Relaxed structures from a DFT study of Al(C2H5)Cl adsorbed on Al/Rh-terminated RhAl(110)

They can include metastable forms and reference structures, such as a clean host or a free molecule. Learned potentials proposed many of the starting structures, and made any amorphous part.

A slab (Al33C2ClH5Rh32), relaxed in rev-vdW-DF2 with the first 32 atoms held:
73
Lattice="10.3569 0 0 -3.4523 9.7646 0 0 0 25" pbc="T T F"
Rh 0.863 1.221 6
Al 3.452 1.221 6
Rh 6.042 1.221 6
Al 8.631 1.221 6
Al 0 3.662 6
Rh 2.589 3.662 6
Al 5.178 3.662 6
Rh 7.768 3.662 6
Rh -0.863 6.103 6
Al 1.726 6.103 6
Rh 4.315 6.103 6
Al 6.905 6.103 6
Al -1.726 8.544 6
Rh 0.863 8.544 6
Al 3.452 8.544 6
Rh 6.042 8.544 6
Al 0 0 8.114
Rh 2.589 0 8.114
Al 5.178 0 8.114
Rh 7.768 0 8.114
Rh -0.863 2.441 8.114
Al 1.726 2.441 8.114
Rh 4.315 2.441 8.114
Al 6.905 2.441 8.114
Al -1.726 4.882 8.114
Rh 0.863 4.882 8.114
Al 3.452 4.882 8.114
Rh 6.042 4.882 8.114
Rh -2.589 7.324 8.114
Al 0 7.324 8.114
Rh 2.589 7.324 8.114
Al 5.179 7.324 8.114
Rh 0.87 1.216 10.187
Al 3.449 1.219 10.249
Rh 6.036 1.22 10.181
Al 8.635 1.218 10.24
Al -0.001 3.658 10.236
Rh 2.597 3.662 10.204
Rh 7.766 3.668 10.181
Rh -0.872 6.108 10.182
Al 1.725 6.104 10.242
Rh 4.317 6.095 10.204
Al 6.905 6.106 10.249
Al 3.455 8.546 10.236
Rh 6.048 8.539 10.187
Rh 0.855 8.551 10.182
Al 5.177 3.663 10.264
Al -1.728 8.545 10.254
Rh -0.85 2.437 12.242
Rh 0.828 4.882 12.227
Rh 2.578 7.357 12.227
Rh 4.323 9.754 12.241
Rh 2.599 0.011 12.262
Rh 4.338 2.465 12.308
Rh 6.026 4.853 12.309
Rh 7.76 7.311 12.262
Al 0.002 -0.001 12.436
Al 6.937 2.418 12.374
Al -0.008 7.329 12.403
Al 5.182 0.036 12.468
Al 1.748 2.445 12.456
Al 3.393 4.925 12.547
Al 8.598 4.867 12.468
Al 5.183 7.303 12.456
Al 5.129 3.698 14.406
Cl 3.32 4.979 15.046
H 7.001 1.284 15.424
H 8.026 2.728 15.433
C 7.208 2.219 15.971
C 5.963 3.101 16.092
H 5.17 2.579 16.658
H 6.188 4.018 16.667
H 7.606 1.93 16.957

A slab (Al33C2ClH5Rh32), relaxed in rev-vdW-DF2 with the first 32 atoms held:
73
Lattice="10.3569 0 0 -3.4523 9.7646 0 0 0 25" pbc="T T F"
Rh 0.863 1.221 6
Al 3.452 1.221 6
Rh 6.042 1.221 6
Al 8.631 1.221 6
Al 0 3.662 6
Rh 2.589 3.662 6
Al 5.178 3.662 6
Rh 7.768 3.662 6
Rh -0.863 6.103 6
Al 1.726 6.103 6
Rh 4.315 6.103 6
Al 6.905 6.103 6
Al -1.726 8.544 6
Rh 0.863 8.544 6
Al 3.452 8.544 6
Rh 6.042 8.544 6
Al 0 0 8.114
Rh 2.589 0 8.114
Al 5.178 0 8.114
Rh 7.768 0 8.114
Rh -0.863 2.441 8.114
Al 1.726 2.441 8.114
Rh 4.315 2.441 8.114
Al 6.905 2.441 8.114
Al -1.726 4.882 8.114
Rh 0.863 4.882 8.114
Al 3.452 4.882 8.114
Rh 6.042 4.882 8.114
Rh -2.589 7.324 8.114
Al 0 7.324 8.114
Rh 2.589 7.324 8.114
Al 5.179 7.324 8.114
Rh 0.846 1.234 10.203
Al 3.455 1.222 10.244
Rh 6.052 1.207 10.186
Rh 7.786 3.65 10.203
Rh 2.582 3.669 10.181
Al 5.175 3.662 10.245
Rh -0.854 6.098 10.181
Rh 4.315 6.102 10.187
Al 6.905 6.106 10.244
Al -1.725 8.541 10.244
Rh 0.862 8.544 10.187
Al 3.442 8.529 10.242
Rh 6.026 8.549 10.186
Al 8.639 1.233 10.266
Al 0.002 3.664 10.269
Al 1.73 6.109 10.252
Rh 2.594 0.006 12.247
Rh 4.302 2.446 12.245
Rh 6.045 4.889 12.247
Rh -2.581 7.313 12.244
Rh 7.78 0.018 12.315
Rh 0.873 4.897 12.259
Rh 2.599 7.338 12.262
Rh -0.863 2.441 12.351
Al 1.747 2.441 12.406
Al 6.849 2.445 12.388
Al -1.733 4.902 12.406
Al 3.467 4.893 12.437
Al 0.005 7.341 12.437
Al -3.432 9.714 12.39
Al 5.185 0.012 12.459
Al 5.187 7.335 12.461
Al 8.116 0.515 14.612
Cl 9.412 2.328 14.969
H 3.069 9.196 16.21
C 4.121 9.512 16.34
H 4.692 8.569 16.438
H 7.147 1.542 17.524
C 7.742 0.619 17.589
H 8.79 0.922 17.735
H 7.424 0.088 18.5

A slab (Al33C2ClH5Rh32), relaxed in rev-vdW-DF2 with the first 32 atoms held:
73
Lattice="10.3569 0 0 -3.4523 9.7646 0 0 0 25" pbc="T T F"
Rh 0.863 1.221 6
Al 3.452 1.221 6
Rh 6.042 1.221 6
Al 8.631 1.221 6
Al 0 3.662 6
Rh 2.589 3.662 6
Al 5.178 3.662 6
Rh 7.768 3.662 6
Rh -0.863 6.103 6
Al 1.726 6.103 6
Rh 4.315 6.103 6
Al 6.905 6.103 6
Al -1.726 8.544 6
Rh 0.863 8.544 6
Al 3.452 8.544 6
Rh 6.042 8.544 6
Al 0 0 8.114
Rh 2.589 0 8.114
Al 5.178 0 8.114
Rh 7.768 0 8.114
Rh -0.863 2.441 8.114
Al 1.726 2.441 8.114
Rh 4.315 2.441 8.114
Al 6.905 2.441 8.114
Al -1.726 4.882 8.114
Rh 0.863 4.882 8.114
Al 3.452 4.882 8.114
Rh 6.042 4.882 8.114
Rh -2.589 7.324 8.114
Al 0 7.324 8.114
Rh 2.589 7.324 8.114
Al 5.179 7.324 8.114
Rh 0.87 1.216 10.187
Al 3.449 1.218 10.247
Rh 6.036 1.221 10.181
Al 8.636 1.217 10.241
Al -0.001 3.657 10.237
Rh 2.596 3.663 10.203
Rh 7.767 3.666 10.18
Rh -0.871 6.107 10.183
Al 1.725 6.104 10.243
Rh 4.315 6.097 10.202
Al 6.906 6.107 10.245
Al 3.456 8.547 10.237
Rh 6.049 8.539 10.187
Rh 0.856 8.55 10.183
Al 5.176 3.663 10.262
Al -1.727 8.545 10.255
Rh -0.85 2.434 12.243
Rh 0.83 4.881 12.229
Rh 2.579 7.356 12.229
Rh 4.326 9.755 12.242
Rh 2.601 0.011 12.262
Rh 4.336 2.465 12.305
Rh 6.026 4.856 12.297
Rh 7.761 7.308 12.262
Al 6.941 2.416 12.385
Al -0.008 7.328 12.402
Al -3.45 9.763 12.439
Al 5.187 0.04 12.472
Al 1.747 2.445 12.457
Al 8.597 4.861 12.471
Al 5.182 7.304 12.455
Al 3.394 4.924 12.555
Al 5.141 3.673 14.394
Cl 3.36 4.967 15.065
H 6.849 2.362 15.748
C 6.122 3.148 16.021
H 7.565 4.804 16.012
H 5.405 2.678 16.718
C 6.836 4.332 16.691
H 6.125 5.115 16.997
H 7.386 4.018 17.592

A slab (Al33C2ClH5Rh32), relaxed in rev-vdW-DF2 with the first 32 atoms held:
73
Lattice="10.3569 0 0 -3.4523 9.7646 0 0 0 25" pbc="T T F"
Rh 0.863 1.221 6
Al 3.452 1.221 6
Rh 6.042 1.221 6
Al 8.631 1.221 6
Al 0 3.662 6
Rh 2.589 3.662 6
Al 5.178 3.662 6
Rh 7.768 3.662 6
Rh -0.863 6.103 6
Al 1.726 6.103 6
Rh 4.315 6.103 6
Al 6.905 6.103 6
Al -1.726 8.544 6
Rh 0.863 8.544 6
Al 3.452 8.544 6
Rh 6.042 8.544 6
Al 0 0 8.114
Rh 2.589 0 8.114
Al 5.178 0 8.114
Rh 7.768 0 8.114
Rh -0.863 2.441 8.114
Al 1.726 2.441 8.114
Rh 4.315 2.441 8.114
Al 6.905 2.441 8.114
Al -1.726 4.882 8.114
Rh 0.863 4.882 8.114
Al 3.452 4.882 8.114
Rh 6.042 4.882 8.114
Rh -2.589 7.324 8.114
Al 0 7.324 8.114
Rh 2.589 7.324 8.114
Al 5.179 7.324 8.114
Rh 0.853 1.233 10.184
Al 3.45 1.219 10.244
Rh 6.058 1.208 10.203
Al 0.012 3.678 10.241
Rh 2.59 3.663 10.187
Al 5.177 3.665 10.244
Rh 7.783 3.656 10.185
Rh -0.863 6.104 10.187
Rh 4.306 6.108 10.182
Al 6.904 6.1 10.244
Al -1.723 8.544 10.245
Rh 0.871 8.537 10.181
Rh 6.023 8.556 10.203
Al 8.621 1.208 10.264
Al 1.722 6.098 10.254
Al 3.451 8.542 10.271
Rh 4.312 2.435 12.247
Rh 6.034 4.893 12.245
Rh 7.765 7.316 12.248
Rh -0.849 9.759 12.245
Rh 9.484 2.426 12.307
Rh 0.853 4.868 12.264
Rh 2.58 7.309 12.261
Al 5.159 0 12.407
Rh 7.77 0.001 12.352
Al 6.886 2.492 12.391
Al 3.449 4.865 12.436
Al -0.014 7.313 12.437
Al 5.185 7.304 12.409
Al -3.396 9.76 12.385
Al 1.721 2.427 12.456
Al 8.621 4.869 12.461
Al 9.184 1.914 14.602
Cl 7.828 0.157 14.985
H 0.466 4.411 15.46
H 1.572 3.074 15.805
C 0.673 3.594 16.173
C -0.515 2.635 16.312
H 8.984 3.139 16.795
H -0.264 1.781 16.964
H 0.94 4.061 17.135

A slab (Al33C2ClH5Rh32), relaxed in rev-vdW-DF2 with the first 32 atoms held:
73
Lattice="10.3569 0 0 -3.4523 9.7646 0 0 0 25" pbc="T T F"
Rh 0.863 1.221 6
Al 3.452 1.221 6
Rh 6.042 1.221 6
Al 8.631 1.221 6
Al 0 3.662 6
Rh 2.589 3.662 6
Al 5.178 3.662 6
Rh 7.768 3.662 6
Rh -0.863 6.103 6
Al 1.726 6.103 6
Rh 4.315 6.103 6
Al 6.905 6.103 6
Al -1.726 8.544 6
Rh 0.863 8.544 6
Al 3.452 8.544 6
Rh 6.042 8.544 6
Al 0 0 8.114
Rh 2.589 0 8.114
Al 5.178 0 8.114
Rh 7.768 0 8.114
Rh -0.863 2.441 8.114
Al 1.726 2.441 8.114
Rh 4.315 2.441 8.114
Al 6.905 2.441 8.114
Al -1.726 4.882 8.114
Rh 0.863 4.882 8.114
Al 3.452 4.882 8.114
Rh 6.042 4.882 8.114
Rh -2.589 7.324 8.114
Al 0 7.324 8.114
Rh 2.589 7.324 8.114
Al 5.179 7.324 8.114
Rh 0.868 1.221 10.18
Al 3.455 1.223 10.246
Rh 6.034 1.225 10.187
Al 8.626 1.224 10.241
Al -0.004 3.659 10.237
Rh 2.596 3.655 10.183
Rh 7.761 3.667 10.187
Rh -0.864 6.11 10.203
Al 1.727 6.102 10.243
Rh 4.324 6.098 10.183
Al 6.903 6.099 10.247
Rh 0.857 8.542 10.202
Al 3.454 8.548 10.237
Rh 6.044 8.539 10.181
Al 5.179 3.661 10.255
Al -1.724 8.542 10.261
Rh 7.755 0.007 12.242
Rh 9.483 2.451 12.243
Rh 0.873 4.85 12.229
Rh 2.623 7.325 12.229
Rh 4.303 2.429 12.262
Rh 6.048 4.897 12.262
Rh -2.574 7.351 12.304
Rh -0.883 9.741 12.297
Al 10.321 0.026 12.384
Al 6.902 2.443 12.438
Al 3.459 4.877 12.402
Al 1.717 2.402 12.472
Al -1.729 4.903 12.457
Al 5.213 7.345 12.472
Al 1.706 9.761 12.455
Al 0.058 7.283 12.556
Al -1.708 8.511 14.394
Cl 0.106 7.266 15.066
H 6.833 9.675 15.742
H 1.974 1.423 16
C -2.536 9.262 16.017
C 1.784 0.577 16.682
H -2.731 8.431 16.718
H 2.765 0.181 16.986
H 1.302 0.989 17.583
